Relaxed point defects in Y9Mg17 (Cmmm)

Each is one defect in a periodic cell, named by the atoms that it adds and removes. Nearby atoms may have rearranged, and its site needn't be the most stable one. Unless it was free, the lattice is the bulk crystal's, which may come from another functional.

One interstitial H atom (HMg17Y9, net moment 1.1 μB), relaxed in r2SCAN with the lattice free:
27
Lattice="5.2037 0.0004 0 0 0 5.2117 7.8036 -24.7005 0" pbc="T T T"
Mg 7.807 -22.892 2.599
Y 10.409 -21.082 2.599
Mg 7.806 -19.269 2.597
Mg 10.406 -17.472 2.6
Mg 7.802 -15.644 2.596
Y 5.187 -13.615 2.612
Y 7.829 -11.082 2.612
Mg 5.214 -9.052 2.596
Mg 2.609 -7.225 2.6
Mg 5.209 -5.428 2.597
Y 2.607 -3.615 2.599
Mg 5.209 -1.805 2.599
Mg 2.606 0.002 2.599
H 3.906 -12.349 3.885
Mg 10.41 -22.89 5.205
Mg 7.807 -21.078 5.204
Mg 10.41 -19.269 5.206
Y 7.808 -17.47 5.203
Mg 5.207 -15.634 5.205
Y 7.813 -13.531 5.197
Y 5.203 -11.166 5.197
Mg 7.809 -9.062 5.205
Y 5.207 -7.227 5.203
Mg 2.606 -5.428 5.206
Mg 5.208 -3.619 5.204
Mg 2.606 -1.806 5.205
Y 0.004 0.002 5.204
